Relaxed structures from a DFT study of these cases:
- trimethoxy(phenyl)silane adsorbed on amorphous Si3N4 with 4.3 NH2 and 4.3 NH per nm²
- the reaction N-H* + SiPh(OMe)3 → N-SiPh(OMe)2* + MeOH (SiPh(OMe)3 = trimethoxy(phenyl)silane) on amorphous Si3N4 with 4.3 NH2 and 4.3 NH per nm²

They can include metastable forms and reference structures, such as a clean host or a free molecule. Learned potentials proposed many of the starting structures, and made any amorphous part.

A slab (C8H38N46O2Si32), relaxed in r2SCAN+rVV10 with the first 39 atoms held:
126
Lattice="10.7284 0 0 0.5929 10.8538 0 0 0 32.5" pbc="T T F"
H 2.188 4.547 6
H 5.754 2.33 6.18
H 10.494 4.26 6.169
H 3.997 7.335 6.398
H 6.981 8.052 6.418
H 3.483 2.948 6.589
H 6.258 10.457 6.727
H 5.228 4.858 6.786
Si 1.007 4.578 6.898
H 1.956 8.568 7.009
H 10.335 1.802 7.178
N 3.734 6.919 7.282
Si 5.192 1.868 7.478
N 3.711 2.662 7.536
N 8.811 6.255 7.483
H 2.967 10.382 7.474
N 5.474 0.144 7.553
H 8.732 0.884 7.606
H 11.187 8.916 7.608
N 0.959 6.191 7.706
Si 7.428 7.49 7.714
N 8.138 0.096 7.828
Si 4.791 5.75 7.882
Si 2.231 7.385 7.867
N 10.335 8.554 8.019
N 1.193 3.546 8.276
Si 10.277 6.88 8.401
N 3.258 10.443 8.433
Si 10.619 2.415 8.501
N 6.178 6.616 8.522
Si 6.696 0.455 8.708
N 6.376 2.136 8.84
Si 2.89 3.427 8.774
Si 9.291 9.658 8.783
Si 8.696 4.95 8.914
N 7.897 8.588 8.904
N 9.094 3.269 8.985
N 3.942 4.813 9.137
N 2.371 7.853 9.543
Si 2.257 0.797 9.611
N 0.536 1.142 9.561
Si 3.472 9.263 9.639
Si 7.491 3.033 9.846
N 9.801 5.964 9.788
N 7.275 4.75 9.898
N 3.08 2.26 9.993
N 4.972 8.64 9.996
Si 6.621 8.93 10.009
Si 6.405 6.203 10.22
N 7.096 10.533 10.341
N 9.643 10.522 10.302
Si 3.917 5.082 10.822
N 3.396 10.565 10.813
Si 10.522 0.264 10.889
Si 2.001 7.069 11.105
N 6.937 7.641 11.148
N 4.994 6.275 11.229
N 2.301 5.342 11.272
Si 10.059 5.743 11.45
N 7.772 2.465 11.469
Si 8.426 10.299 11.488
Si 3.643 2.437 11.622
N 4.637 3.777 11.61
Si 4.776 7.948 11.636
N 0.963 9.665 11.578
N 0.414 7.047 11.749
N 10.536 4.109 11.828
N 3.068 8.019 12.141
N 4.718 1.242 12.233
N 10.452 1.343 12.268
Si 9.425 2.78 12.27
N 8.967 8.818 12.307
Si 4.321 10.699 12.283
Si 1.474 4.267 12.409
Si 10.635 8.556 12.377
Si 6.429 1.733 12.537
H 5.029 4.055 12.501
N 8.749 6.035 12.51
N 2.211 2.685 12.572
Si 7.893 7.488 12.564
N 5.214 9.283 12.703
Si 2.126 9.357 12.826
N 7.26 0.265 12.867
H 6.177 9.574 12.856
H 8.502 5.268 13.128
Si 1.24 1.41 13.23
N 2.889 10.826 13.326
H 7.711 0.052 13.748
N 6.227 2.729 13.915
N 8.992 3.233 13.889
N 1.638 5.001 13.948
N 0.845 8.746 13.873
H 1.471 5.993 14.047
N 6.984 7.409 14.007
H 6.793 3.543 14.092
H 6.24 8.049 14.239
H 8.455 2.548 14.409
H 5.32 2.766 14.353
H 9.849 3.391 14.416
H 9.904 6.483 14.733
N 0.746 1.873 14.817
H 1.337 4.49 14.766
H 7.456 7.068 14.832
H 10.716 1.29 15.16
O 9.941 10.352 15.334
Si 11.093 9.164 15.434
H 1.502 1.795 15.488
H 3.416 9.176 15.62
C 9.862 6.597 15.812
H 7.893 0.701 16.123
H 8.859 4.719 16.073
O 1.573 9.834 16.318
C 10.398 7.74 16.417
C 2.806 9.16 16.529
C 9.206 10.807 16.464
C 9.277 5.587 16.569
H 2.647 8.121 16.837
H 8.66 9.986 16.938
H 9.275 0.412 17.206
H 3.347 9.681 17.321
C 10.355 7.819 17.816
C 9.235 5.693 17.955
H 10.782 8.684 18.315
H 8.783 4.905 18.547
C 9.783 6.808 18.579
H 9.763 6.89 19.66

A slab (C8H38N46O2Si32), relaxed in r2SCAN+rVV10 with the first 39 atoms held:
126
Lattice="10.7284 0 0 0.5929 10.8538 0 0 0 32.5" pbc="T T F"
H 2.188 4.547 6
H 5.754 2.33 6.18
H 10.494 4.26 6.169
H 3.997 7.335 6.398
H 6.981 8.052 6.418
H 3.483 2.948 6.589
H 6.258 10.457 6.727
H 5.228 4.858 6.786
Si 1.007 4.578 6.898
H 1.956 8.568 7.009
H 10.335 1.802 7.178
N 3.734 6.919 7.282
Si 5.192 1.868 7.478
N 3.711 2.662 7.536
N 8.811 6.255 7.483
H 2.967 10.382 7.474
N 5.474 0.144 7.553
H 8.732 0.884 7.606
H 11.187 8.916 7.608
N 0.959 6.191 7.706
Si 7.428 7.49 7.714
N 8.138 0.096 7.828
Si 4.791 5.75 7.882
Si 2.231 7.385 7.867
N 10.335 8.554 8.019
N 1.193 3.546 8.276
Si 10.277 6.88 8.401
N 3.258 10.443 8.433
Si 10.619 2.415 8.501
N 6.178 6.616 8.522
Si 6.696 0.455 8.708
N 6.376 2.136 8.84
Si 2.89 3.427 8.774
Si 9.291 9.658 8.783
Si 8.696 4.95 8.914
N 7.897 8.588 8.904
N 9.094 3.269 8.985
N 3.942 4.813 9.137
N 2.371 7.853 9.543
Si 2.257 0.797 9.611
N 0.536 1.142 9.56
Si 3.472 9.263 9.639
Si 7.491 3.033 9.846
N 9.801 5.964 9.788
N 7.275 4.75 9.898
N 3.079 2.261 9.994
N 4.972 8.64 9.996
Si 6.621 8.929 10.01
Si 6.405 6.204 10.22
N 7.096 10.533 10.341
N 9.643 10.522 10.301
Si 3.917 5.082 10.822
N 3.397 10.565 10.812
Si 10.522 0.263 10.888
Si 2.001 7.069 11.104
N 6.939 7.641 11.148
N 4.994 6.275 11.229
N 2.301 5.342 11.271
Si 10.059 5.743 11.45
N 7.772 2.464 11.468
Si 8.426 10.299 11.488
Si 3.643 2.437 11.622
N 4.637 3.778 11.61
Si 4.775 7.948 11.636
N 0.963 9.664 11.577
N 0.414 7.048 11.748
N 10.536 4.109 11.828
N 3.068 8.019 12.14
N 4.718 1.243 12.233
N 10.452 1.342 12.267
Si 9.425 2.779 12.269
N 8.968 8.819 12.307
Si 4.322 10.7 12.283
Si 1.473 4.267 12.409
Si 10.635 8.557 12.376
Si 6.429 1.733 12.537
H 5.03 4.053 12.502
N 8.75 6.036 12.512
N 2.211 2.685 12.572
Si 7.893 7.489 12.564
N 5.214 9.283 12.702
Si 2.126 9.358 12.826
N 7.26 0.265 12.866
H 6.177 9.573 12.857
H 8.499 5.269 13.128
Si 1.24 1.41 13.229
N 2.889 10.826 13.326
H 7.709 0.05 13.748
N 6.228 2.731 13.911
N 8.994 3.229 13.89
N 1.636 5.001 13.947
N 0.846 8.747 13.872
H 1.467 5.993 14.047
N 6.984 7.413 14.008
H 6.803 3.537 14.1
H 6.232 8.045 14.231
H 8.465 2.538 14.41
H 5.328 2.762 14.363
H 9.851 3.39 14.414
H 9.899 6.483 14.738
N 0.744 1.872 14.816
H 1.34 4.49 14.767
H 7.46 7.089 14.838
H 10.716 1.287 15.16
O 9.938 10.342 15.342
Si 11.099 9.162 15.436
H 1.5 1.794 15.488
H 3.46 9.3 15.626
C 9.874 6.591 15.818
H 7.867 0.659 16.135
H 8.881 4.709 16.084
O 1.579 9.838 16.315
C 10.42 7.731 16.42
C 2.822 9.176 16.507
C 9.199 10.784 16.474
C 9.305 5.575 16.579
H 2.685 8.107 16.704
H 8.675 9.952 16.955
H 9.261 0.407 17.211
H 3.319 9.628 17.367
C 10.399 7.802 17.82
C 9.286 5.673 17.966
H 10.833 8.665 18.317
H 8.847 4.881 18.561
C 9.842 6.785 18.587
H 9.841 6.86 19.669

A slab (C9H42N46O3Si32), relaxed in r2SCAN+rVV10 with the first 39 atoms held:
132
Lattice="10.7284 0 0 0.5929 10.8538 0 0 0 32.5" pbc="T T F"
H 2.188 4.547 6
H 5.754 2.33 6.18
H 10.494 4.26 6.169
H 3.997 7.335 6.398
H 6.981 8.052 6.418
H 3.483 2.948 6.589
H 6.258 10.457 6.727
H 5.228 4.858 6.786
Si 1.007 4.578 6.898
H 1.956 8.568 7.009
H 10.335 1.802 7.178
N 3.734 6.919 7.282
Si 5.192 1.868 7.478
N 3.711 2.662 7.536
N 8.811 6.255 7.483
H 2.967 10.382 7.474
N 5.474 0.144 7.553
H 8.732 0.884 7.606
H 11.187 8.916 7.608
N 0.959 6.191 7.706
Si 7.428 7.49 7.714
N 8.138 0.096 7.828
Si 4.791 5.75 7.882
Si 2.231 7.385 7.867
N 10.335 8.554 8.019
N 1.193 3.546 8.276
Si 10.277 6.88 8.401
N 3.258 10.443 8.433
Si 10.619 2.415 8.501
N 6.178 6.616 8.522
Si 6.696 0.455 8.708
N 6.376 2.136 8.84
Si 2.89 3.427 8.774
Si 9.291 9.658 8.783
Si 8.696 4.95 8.914
N 7.897 8.588 8.904
N 9.094 3.269 8.985
N 3.942 4.813 9.137
N 2.371 7.853 9.543
Si 2.256 0.796 9.614
N 0.535 1.133 9.558
Si 3.485 9.261 9.633
Si 7.501 3.028 9.835
N 9.798 5.967 9.784
N 7.274 4.739 9.891
N 3.067 2.263 10.002
N 4.981 8.639 10.023
Si 6.643 8.913 10.041
Si 6.425 6.198 10.216
N 7.098 10.53 10.341
N 9.643 10.519 10.32
Si 3.915 5.095 10.824
N 3.414 10.561 10.811
Si 10.523 0.27 10.9
Si 1.96 7.062 11.106
N 7.043 7.585 11.093
N 5.01 6.281 11.239
N 2.288 5.338 11.28
Si 10.019 5.748 11.441
N 7.802 2.456 11.452
Si 8.416 10.344 11.511
Si 3.641 2.452 11.63
N 4.619 3.793 11.601
Si 4.714 7.935 11.629
N 0.955 9.681 11.621
N 10.504 4.115 11.802
N 11.1 7.052 11.764
N 4.735 1.273 12.242
N 3.038 7.982 12.151
N 10.493 1.359 12.269
Si 9.438 2.762 12.276
Si 4.382 10.706 12.254
Si 1.423 4.239 12.378
Si 10.621 8.575 12.427
N 8.94 8.867 12.382
Si 6.451 1.789 12.53
H 5.11 4.003 12.468
N 8.71 6.017 12.51
N 2.208 2.697 12.595
Si 7.901 7.504 12.56
N 5.284 9.279 12.594
Si 2.143 9.351 12.832
N 7.379 0.403 12.896
H 8.568 5.309 13.22
Si 1.282 1.374 13.262
N 2.957 10.805 13.327
H 5.528 9.122 13.561
H 7.765 10.681 13.7
N 6.21 2.951 13.76
N 9.071 3.203 13.922
N 0.862 8.792 13.882
N 1.31 4.868 13.996
H 1.017 5.838 14.036
N 7.025 7.506 14.045
H 7.017 3.427 14.136
H 5.493 2.781 14.449
H 9.838 3.715 14.35
H 8.728 2.475 14.542
H 2.164 4.766 14.532
H 6.958 6.634 14.549
H 0.981 8.075 14.585
H 7.109 8.285 14.682
N 0.922 1.578 14.932
H 9.937 10.751 14.861
H 10.814 2.073 15.2
H 0.984 0.709 15.444
H 4.17 9.81 15.553
H 8.982 9.5 15.665
O 6.217 10.073 15.709
H 5.122 8.332 15.806
C 9.426 10.492 15.786
H 3.608 1.172 15.995
O 7.841 0.636 16.058
H 2.438 3.281 16.12
C 5.02 9.381 16.091
C 4.14 2.029 16.396
C 3.47 3.247 16.451
H 10.149 10.456 16.605
Si 6.376 0.305 16.68
C 5.478 1.919 16.796
C 4.133 4.381 16.903
H 3.616 5.334 16.944
H 4.855 9.443 17.168
C 6.128 3.076 17.251
C 5.465 4.296 17.3
H 7.172 3.027 17.543
H 5.986 5.182 17.644
O 7.074 10.406 18.13
H 8.041 0.537 19.099
C 7.018 0.193 19.279
H 6.405 1.05 19.573
H 7.623 10.325 20.094
